Relaxed structures: Pnma PtSi(101) on Pnma PbBr2(001)

4 cells of PtSi(101) on 3 of PbBr2(001), with [10-1] along [100]; the film is strained by −1.6% and −1.9% in the plane and +1.7% along its normal. The learned potential PET-MAD placed the film on the substrate, for up to three pairs of terminations. DFT then relaxed up to 6 Å on each side of the interface, with the rest of the substrate held and the rest of the film rigid, and the same atoms of each slab alone.

The interface (48 Br, 24 Pb, 48 Pt and 48 Si atoms), relaxed in r2SCAN+rVV10:
168
Lattice="0 8.0107 0 -14.1952 0 0 0 0 44.8" pbc="T T F"
Br -10.642 7.851 7.085
Br -5.91 7.851 7.085
Br -1.178 7.851 7.085
Br -13.014 2.741 7.73
Br -8.283 2.741 7.73
Br -3.551 2.741 7.73
Pb -13.008 6.066 8.022
Pb -8.276 6.066 8.022
Pb -3.544 6.066 8.022
Pb -10.652 1.814 9.334
Pb -5.92 1.814 9.334
Pb -1.188 1.814 9.334
Br -10.64 4.969 9.505
Br -5.909 4.969 9.505
Br -1.177 4.969 9.505
Br -13.012 7.788 10.288
Br -8.281 7.788 10.288
Br -3.549 7.788 10.288
Br -13.012 3.863 11.977
Br -8.28 3.863 11.977
Br -3.549 3.863 11.977
Pb -10.646 5.88 12.659
Pb -5.915 5.88 12.659
Pb -1.183 5.88 12.659
Br -10.646 1.139 12.781
Br -5.915 1.139 12.781
Br -1.183 1.139 12.781
Br -13.012 6.871 14.28
Br -8.28 6.871 14.28
Br -3.549 6.871 14.28
Pb -13.012 2.13 14.402
Pb -8.28 2.13 14.402
Pb -3.549 2.13 14.402
Br -10.646 4.148 15.084
Br -5.915 4.148 15.084
Br -1.183 4.148 15.084
Br -10.646 0.142 16.764
Br -5.915 0.142 16.764
Br -1.183 0.142 16.764
Pb -13.012 6.136 17.447
Pb -8.28 6.136 17.447
Pb -3.549 6.136 17.447
Br -13.012 2.866 17.568
Br -8.28 2.866 17.568
Br -3.549 2.866 17.568
Br -10.646 5.145 19.067
Br -5.915 5.145 19.067
Br -1.183 5.145 19.067
Pb -10.646 1.875 19.189
Pb -5.915 1.875 19.189
Pb -1.183 1.875 19.189
Br -13.03 7.861 19.86
Br -8.279 7.866 19.872
Br -3.528 7.862 19.858
Br -13.02 4.011 21.546
Br -3.533 4.011 21.543
Br -8.276 4.016 21.668
Pb -1.178 5.824 21.978
Pb -10.543 5.961 22.115
Pb -6.015 5.964 22.114
Br -1.178 1.246 22.332
Br -10.69 1.161 22.404
Br -5.86 1.157 22.404
Br -8.275 6.829 23.903
Br -13.203 6.944 23.91
Br -3.341 6.946 23.912
Pb -13.042 2.017 24.163
Pb -3.508 2.023 24.161
Br -1.175 4.128 24.561
Br -11.023 4.263 24.638
Br -5.526 4.268 24.64
Pb -8.274 1.749 24.705
Si -13.566 6.99 26.37
Si -2.979 6.995 26.367
Pt -1.179 5.473 26.853
Si -10.044 7.02 26.898
Si -6.496 7.02 26.896
Pt -13.573 1.309 27.025
Pt -2.971 1.309 27.025
Pt -11.845 5.42 26.964
Pt -4.69 5.418 26.967
Pt -9.978 1.358 27.071
Pt -6.562 1.358 27.072
Pt -8.271 5.438 27.15
Si -13.578 3.647 27.688
Si -2.962 3.643 27.689
Si -10.004 3.67 27.715
Si -6.537 3.671 27.715
Si -11.817 1.622 28.544
Si -4.723 1.622 28.545
Si -1.174 1.622 28.524
Si -8.27 1.637 28.624
Si -1.173 6.416 28.99
Si -11.898 6.384 29.087
Si -4.64 6.385 29.088
Si -8.269 6.375 29.264
Pt -11.802 3.984 29.435
Pt -4.741 3.984 29.434
Pt -1.173 4.025 29.382
Pt -8.272 3.951 29.542
Pt -10.091 7.918 29.51
Pt -6.447 7.918 29.509
Pt -13.624 7.963 29.526
Pt -2.915 7.966 29.526
Pt -11.829 1.654 31.037
Pt -4.707 1.655 31.038
Pt -1.169 1.68 31.032
Pt -8.268 1.609 31.059
Pt -13.59 5.64 31.062
Pt -10.043 5.635 31.093
Pt -6.502 5.635 31.094
Pt -2.953 5.64 31.061
Si -13.599 3.284 31.197
Si -10.055 3.26 31.224
Si -6.483 3.261 31.223
Si -2.937 3.283 31.197
Si -13.594 7.988 31.896
Si -10.046 7.988 31.896
Si -6.497 7.988 31.896
Si -2.948 7.988 31.896
Si -11.82 5.945 32.694
Si -8.271 5.945 32.694
Si -4.722 5.945 32.694
Si -1.174 5.945 32.694
Si -11.817 2.639 33.369
Si -8.268 2.639 33.369
Si -4.719 2.639 33.369
Si -1.171 2.639 33.369
Pt -11.826 0.26 33.514
Pt -8.277 0.26 33.514
Pt -4.728 0.26 33.514
Pt -1.179 0.26 33.514
Pt -13.59 4.26 33.572
Pt -10.041 4.26 33.572
Pt -6.492 4.26 33.572
Pt -2.943 4.26 33.572
Pt -13.602 1.895 35.109
Pt -10.053 1.895 35.109
Pt -6.504 1.895 35.109
Pt -2.955 1.895 35.109
Pt -11.812 5.954 35.1
Pt -8.263 5.954 35.1
Pt -4.715 5.954 35.1
Pt -1.166 5.954 35.1
Si -13.586 7.515 35.429
Si -10.037 7.515 35.429
Si -6.489 7.515 35.429
Si -2.94 7.515 35.429
Si -13.594 4.177 36.052
Si -10.045 4.177 36.052
Si -6.496 4.177 36.052
Si -2.947 4.177 36.052
Si -11.822 2.102 36.96
Si -8.274 2.102 36.96
Si -4.725 2.102 36.96
Si -1.176 2.102 36.96
Pt -11.821 4.429 37.539
Pt -8.272 4.429 37.539
Pt -4.724 4.429 37.539
Pt -1.175 4.429 37.539
Pt -13.598 0.389 37.581
Pt -10.049 0.389 37.581
Pt -6.5 0.389 37.581
Pt -2.951 0.389 37.581
Si -11.818 6.812 37.691
Si -8.27 6.812 37.691
Si -4.721 6.812 37.691
Si -1.172 6.812 37.691

The strained slab of Pnma PtSi(101) alone (48 Pt and 48 Si atoms), relaxed in r2SCAN+rVV10:
96
Lattice="0 8.0107 0 -14.1952 0 0 0 0 25.6" pbc="T T F"
Si -13.58 6.964 7.517
Si -10.031 6.989 7.463
Si -6.482 6.964 7.515
Si -2.934 6.99 7.461
Pt -11.787 5.433 7.696
Pt -8.274 5.432 7.696
Pt -4.689 5.433 7.696
Pt -1.178 5.433 7.695
Pt -13.583 1.32 7.792
Pt -10.035 1.329 7.768
Pt -6.485 1.32 7.791
Pt -2.938 1.33 7.768
Si -13.585 3.658 8.348
Si -6.487 3.658 8.348
Si -10.034 3.656 8.372
Si -2.937 3.657 8.372
Si -11.8 1.642 9.248
Si -8.269 1.643 9.247
Si -4.702 1.642 9.248
Si -1.172 1.643 9.247
Si -11.799 6.315 9.858
Si -8.264 6.316 9.857
Si -4.701 6.315 9.857
Si -1.167 6.316 9.856
Pt -11.818 3.942 10.176
Pt -8.257 3.943 10.176
Pt -4.721 3.943 10.176
Pt -1.159 3.943 10.176
Pt -13.579 7.857 10.2
Pt -10.031 7.875 10.207
Pt -6.481 7.857 10.201
Pt -2.933 7.875 10.207
Pt -11.804 1.576 11.729
Pt -8.258 1.577 11.73
Pt -4.707 1.577 11.729
Pt -1.16 1.577 11.73
Pt -13.587 5.578 11.785
Pt -10.038 5.574 11.785
Pt -6.49 5.578 11.785
Pt -2.94 5.574 11.785
Si -13.581 3.205 11.911
Si -10.033 3.207 11.909
Si -6.484 3.205 11.911
Si -2.935 3.207 11.909
Si -13.585 7.933 12.588
Si -10.036 7.933 12.588
Si -6.487 7.933 12.588
Si -2.939 7.933 12.588
Si -11.811 5.89 13.386
Si -8.262 5.89 13.386
Si -4.713 5.89 13.386
Si -1.164 5.89 13.386
Si -11.807 2.584 14.06
Si -8.259 2.584 14.06
Si -4.71 2.584 14.06
Si -1.161 2.584 14.06
Pt -11.816 0.205 14.205
Pt -8.268 0.205 14.205
Pt -4.719 0.205 14.205
Pt -1.17 0.205 14.205
Pt -13.58 4.205 14.264
Pt -10.031 4.205 14.264
Pt -6.483 4.205 14.264
Pt -2.934 4.205 14.264
Pt -13.592 1.84 15.801
Pt -10.043 1.84 15.801
Pt -6.495 1.84 15.801
Pt -2.946 1.84 15.801
Pt -11.803 5.899 15.791
Pt -8.254 5.899 15.791
Pt -4.705 5.899 15.791
Pt -1.156 5.899 15.791
Si -13.577 7.46 16.12
Si -10.028 7.46 16.12
Si -6.479 7.46 16.12
Si -2.93 7.46 16.12
Si -13.584 4.122 16.744
Si -10.036 4.122 16.744
Si -6.487 4.122 16.744
Si -2.938 4.122 16.744
Si -11.813 2.047 17.652
Si -8.264 2.047 17.652
Si -4.715 2.047 17.652
Si -1.167 2.047 17.652
Pt -11.812 4.374 18.231
Pt -8.263 4.374 18.231
Pt -4.714 4.374 18.231
Pt -1.165 4.374 18.231
Pt -13.588 0.334 18.272
Pt -10.039 0.334 18.272
Pt -6.491 0.334 18.272
Pt -2.942 0.334 18.272
Si -11.809 6.758 18.383
Si -8.26 6.758 18.383
Si -4.711 6.758 18.383
Si -1.163 6.758 18.383
